Relaxed structures from a DFT study of cyclo[CH2CH2CH2CH2CH2CH2CH2CH2] adsorbed on Ru(0001)

They can include metastable forms and reference structures, such as a clean host or a free molecule. Learned potentials proposed many of the starting structures, and made any amorphous part.

A slab (C8H16Ru64), relaxed in rev-vdW-DF2 with the first 32 atoms held:
88
Lattice="10.8425 0 0 -5.4212 9.3898 0 0 0 25" pbc="T T F"
Ru 0 1.565 6
Ru 2.711 1.565 6
Ru 5.421 1.565 6
Ru 8.132 1.565 6
Ru -1.355 3.912 6
Ru 1.355 3.912 6
Ru 4.066 3.912 6
Ru 6.777 3.912 6
Ru -2.711 6.26 6
Ru 0 6.26 6
Ru 2.711 6.26 6
Ru 5.421 6.26 6
Ru -4.066 8.607 6
Ru -1.355 8.607 6
Ru 1.355 8.607 6
Ru 4.066 8.607 6
Ru 1.355 0.783 8.138
Ru 4.066 0.783 8.138
Ru 6.777 0.783 8.138
Ru 9.487 0.783 8.138
Ru 0 3.13 8.138
Ru 2.711 3.13 8.138
Ru 5.421 3.13 8.138
Ru 8.132 3.13 8.138
Ru -1.355 5.477 8.138
Ru 1.355 5.477 8.138
Ru 4.066 5.477 8.138
Ru 6.777 5.477 8.138
Ru -2.711 7.825 8.138
Ru 0 7.825 8.138
Ru 2.711 7.825 8.138
Ru 5.421 7.825 8.138
Ru 0.008 1.561 10.264
Ru 2.719 1.56 10.27
Ru 5.427 1.56 10.269
Ru 8.138 1.561 10.266
Ru -1.349 3.907 10.271
Ru 1.362 3.91 10.271
Ru 4.073 3.909 10.281
Ru 6.783 3.909 10.269
Ru -2.707 6.254 10.27
Ru 0.01 6.254 10.271
Ru 2.716 6.255 10.269
Ru 5.428 6.255 10.27
Ru -4.06 8.605 10.271
Ru -1.349 8.607 10.271
Ru 1.364 8.605 10.27
Ru 4.073 8.603 10.265
Ru 1.351 0.768 12.329
Ru 4.069 0.759 12.331
Ru 6.784 0.772 12.329
Ru 9.49 0.782 12.334
Ru -0.011 3.128 12.328
Ru 2.706 3.124 12.349
Ru 5.441 3.119 12.343
Ru 8.147 3.126 12.329
Ru -1.351 5.472 12.333
Ru 1.342 5.486 12.33
Ru 4.069 5.497 12.343
Ru 6.792 5.484 12.332
Ru -2.71 7.827 12.333
Ru 0.006 7.825 12.333
Ru 2.709 7.831 12.329
Ru 5.428 7.834 12.33
H 3.132 3.355 14.42
H 5.3 3.076 14.497
H 3.936 5.391 14.539
H 1.69 2.486 15.007
H 6.39 5.269 15.018
H 3.643 1.161 15.342
C 2.594 3.015 15.357
H 1.468 4.821 15.424
H 6.726 2.98 15.522
C 5.676 3.313 15.535
C 4.34 5.57 15.576
H 4.552 6.651 15.595
C 5.666 4.828 15.735
C 3.49 1.995 16.055
C 2.144 4.267 16.105
C 4.871 2.468 16.539
C 3.231 5.238 16.593
H 6.072 5.049 16.741
H 5.451 1.566 16.789
H 2.938 1.563 16.909
H 2.723 6.172 16.881
H 1.521 3.962 16.965
H 4.775 3.031 17.482
H 3.698 4.858 17.516

A slab (C8H16Ru64), relaxed in rev-vdW-DF2 with the first 32 atoms held:
88
Lattice="10.8425 0 0 -5.4212 9.3898 0 0 0 25" pbc="T T F"
Ru 0 1.565 6
Ru 2.711 1.565 6
Ru 5.421 1.565 6
Ru 8.132 1.565 6
Ru -1.355 3.912 6
Ru 1.355 3.912 6
Ru 4.066 3.912 6
Ru 6.777 3.912 6
Ru -2.711 6.26 6
Ru 0 6.26 6
Ru 2.711 6.26 6
Ru 5.421 6.26 6
Ru -4.066 8.607 6
Ru -1.355 8.607 6
Ru 1.355 8.607 6
Ru 4.066 8.607 6
Ru 1.355 0.783 8.138
Ru 4.066 0.783 8.138
Ru 6.777 0.783 8.138
Ru 9.487 0.783 8.138
Ru 0 3.13 8.138
Ru 2.711 3.13 8.138
Ru 5.421 3.13 8.138
Ru 8.132 3.13 8.138
Ru -1.355 5.477 8.138
Ru 1.355 5.477 8.138
Ru 4.066 5.477 8.138
Ru 6.777 5.477 8.138
Ru -2.711 7.825 8.138
Ru 0 7.825 8.138
Ru 2.711 7.825 8.138
Ru 5.421 7.825 8.138
Ru 0.006 1.563 10.274
Ru 2.717 1.562 10.278
Ru 5.428 1.563 10.274
Ru 8.138 1.559 10.272
Ru -1.347 3.91 10.27
Ru 1.364 3.907 10.266
Ru 4.071 3.907 10.266
Ru 6.782 3.909 10.27
Ru -2.704 6.257 10.275
Ru 0.006 6.26 10.268
Ru 2.717 6.257 10.268
Ru 5.428 6.259 10.267
Ru -4.06 8.602 10.27
Ru -1.347 8.601 10.27
Ru 1.359 8.603 10.265
Ru 4.076 8.603 10.265
Ru 1.341 0.792 12.35
Ru 6.793 0.779 12.328
Ru 9.475 0.778 12.328
Ru -0.001 3.144 12.328
Ru 5.429 3.143 12.329
Ru 8.135 3.128 12.333
Ru 2.715 3.151 12.328
Ru -1.346 5.473 12.331
Ru 1.357 5.475 12.333
Ru 4.069 5.475 12.333
Ru 6.773 5.472 12.332
Ru -2.709 7.799 12.343
Ru 0.016 7.81 12.327
Ru 2.713 7.828 12.334
Ru 5.41 7.81 12.327
Ru 4.085 0.791 12.35
H 1.695 0.815 14.406
H 3.731 0.791 14.405
H -2.733 7.963 14.51
H 0.04 0.819 15.064
H 5.385 0.762 15.065
C 4.326 0.721 15.366
C 1.097 0.755 15.366
H 1.404 2.883 15.538
H 4.057 2.855 15.532
C -2.731 8.097 15.632
H -0.607 8.037 15.69
H 5.987 8.081 15.687
H -2.742 7.064 16.018
C -1.395 8.744 16.001
C -4.054 8.772 16
C 1.421 1.999 16.202
C 4.026 1.974 16.199
H 0.588 2.14 16.914
H 4.863 2.103 16.908
C 2.725 1.981 17.002
H -1.312 8.825 17.101
H -4.136 8.853 17.1
H 2.734 2.879 17.643
H 2.717 1.126 17.7

A slab (C8H16Ru64), relaxed in rev-vdW-DF2 with the first 32 atoms held:
88
Lattice="10.8425 0 0 -5.4212 9.3898 0 0 0 25" pbc="T T F"
Ru 0 1.565 6
Ru 2.711 1.565 6
Ru 5.421 1.565 6
Ru 8.132 1.565 6
Ru -1.355 3.912 6
Ru 1.355 3.912 6
Ru 4.066 3.912 6
Ru 6.777 3.912 6
Ru -2.711 6.26 6
Ru 0 6.26 6
Ru 2.711 6.26 6
Ru 5.421 6.26 6
Ru -4.066 8.607 6
Ru -1.355 8.607 6
Ru 1.355 8.607 6
Ru 4.066 8.607 6
Ru 1.355 0.783 8.138
Ru 4.066 0.783 8.138
Ru 6.777 0.783 8.138
Ru 9.487 0.783 8.138
Ru 0 3.13 8.138
Ru 2.711 3.13 8.138
Ru 5.421 3.13 8.138
Ru 8.132 3.13 8.138
Ru -1.355 5.477 8.138
Ru 1.355 5.477 8.138
Ru 4.066 5.477 8.138
Ru 6.777 5.477 8.138
Ru -2.711 7.825 8.138
Ru 0 7.825 8.138
Ru 2.711 7.825 8.138
Ru 5.421 7.825 8.138
Ru 0.004 1.559 10.274
Ru 2.719 1.558 10.271
Ru 5.425 1.56 10.27
Ru 8.14 1.562 10.27
Ru -1.351 3.908 10.268
Ru 1.361 3.911 10.271
Ru 4.074 3.909 10.271
Ru 6.785 3.907 10.264
Ru -2.704 6.256 10.267
Ru 0.008 6.257 10.268
Ru 2.715 6.255 10.27
Ru 5.427 6.258 10.265
Ru -4.061 8.602 10.27
Ru -1.347 8.603 10.271
Ru 1.362 8.604 10.279
Ru 4.073 8.604 10.273
Ru 1.362 0.777 12.332
Ru 4.052 0.783 12.329
Ru 6.768 0.798 12.346
Ru 9.508 0.793 12.342
Ru 0.001 3.134 12.332
Ru 2.716 3.129 12.333
Ru 5.418 3.139 12.327
Ru 8.14 3.148 12.326
Ru -1.355 5.472 12.332
Ru 1.351 5.455 12.326
Ru 4.076 5.465 12.327
Ru 6.777 5.474 12.334
Ru -2.714 7.823 12.332
Ru -0.014 7.813 12.342
Ru 2.72 7.803 12.347
Ru 5.439 7.819 12.328
H 6.94 0.666 14.422
H 2.546 7.947 14.411
H 9.267 0.748 14.64
H 0.226 7.853 14.629
H 3.308 6.559 15.213
H 6.186 2.038 15.252
C 6.643 1.055 15.442
C 2.853 7.539 15.421
H 4.592 0.434 15.575
H 4.904 8.156 15.56
C 9.2 0.565 15.746
C 0.297 8.023 15.737
C 5.563 0.127 16.003
C 3.934 8.458 15.994
H -0.587 7.506 16.147
H 10.085 1.077 16.16
H 1.348 6.24 16.245
C 1.56 7.321 16.238
C 7.937 1.26 16.259
H 8.15 2.34 16.281
H 5.486 0.299 17.093
H 4.013 8.271 17.081
H 7.756 0.963 17.309
H 1.744 7.603 17.291

A slab (C8H16Ru64), relaxed in rev-vdW-DF2 with the first 32 atoms held:
88
Lattice="10.8425 0 0 -5.4212 9.3898 0 0 0 25" pbc="T T F"
Ru 0 1.565 6
Ru 2.711 1.565 6
Ru 5.421 1.565 6
Ru 8.132 1.565 6
Ru -1.355 3.912 6
Ru 1.355 3.912 6
Ru 4.066 3.912 6
Ru 6.777 3.912 6
Ru -2.711 6.26 6
Ru 0 6.26 6
Ru 2.711 6.26 6
Ru 5.421 6.26 6
Ru -4.066 8.607 6
Ru -1.355 8.607 6
Ru 1.355 8.607 6
Ru 4.066 8.607 6
Ru 1.355 0.783 8.138
Ru 4.066 0.783 8.138
Ru 6.777 0.783 8.138
Ru 9.487 0.783 8.138
Ru 0 3.13 8.138
Ru 2.711 3.13 8.138
Ru 5.421 3.13 8.138
Ru 8.132 3.13 8.138
Ru -1.355 5.477 8.138
Ru 1.355 5.477 8.138
Ru 4.066 5.477 8.138
Ru 6.777 5.477 8.138
Ru -2.711 7.825 8.138
Ru 0 7.825 8.138
Ru 2.711 7.825 8.138
Ru 5.421 7.825 8.138
Ru 0.006 1.562 10.269
Ru 2.719 1.562 10.27
Ru 5.43 1.56 10.267
Ru 8.137 1.559 10.268
Ru -1.348 3.911 10.267
Ru 1.362 3.908 10.271
Ru 4.072 3.911 10.268
Ru 6.783 3.909 10.268
Ru -2.701 6.255 10.267
Ru 0.006 6.255 10.274
Ru 2.718 6.256 10.272
Ru 5.425 6.255 10.268
Ru -4.059 8.602 10.27
Ru -1.348 8.603 10.273
Ru 1.362 8.604 10.274
Ru 4.072 8.603 10.272
Ru 1.359 0.78 12.332
Ru 4.064 0.794 12.328
Ru 6.782 0.8 12.331
Ru 9.492 0.791 12.33
Ru -0.005 3.12 12.329
Ru 2.72 3.118 12.328
Ru 5.423 3.126 12.334
Ru 8.135 3.128 12.334
Ru -1.369 5.463 12.33
Ru 1.355 5.453 12.343
Ru 4.08 5.47 12.332
Ru 6.781 5.478 12.334
Ru -2.722 7.822 12.328
Ru -0.008 7.829 12.348
Ru 2.731 7.838 12.343
Ru 5.435 7.822 12.329
H 0.421 7.571 14.422
H 1.253 5.55 14.495
H 2.589 7.877 14.535
H 3.7 5.685 15.008
H -1.043 8.395 15.016
H 6.303 0.35 15.424
H -1.229 6.043 15.352
C -0.135 7.871 15.362
H 1.877 4.261 15.515
C 1.649 5.338 15.531
C 2.95 7.615 15.57
H 3.994 7.964 15.585
C 2.96 6.095 15.728
C -0.576 6.587 16.062
C 0.735 8.88 16.106
C 0.52 5.62 16.54
C 2.117 8.414 16.591
H 3.357 5.85 16.732
H 0.023 4.669 16.79
H -1.22 6.854 16.919
H 2.679 9.316 16.878
H 0.165 9.273 16.967
H 0.965 5.98 17.482
H 2.019 7.819 17.514
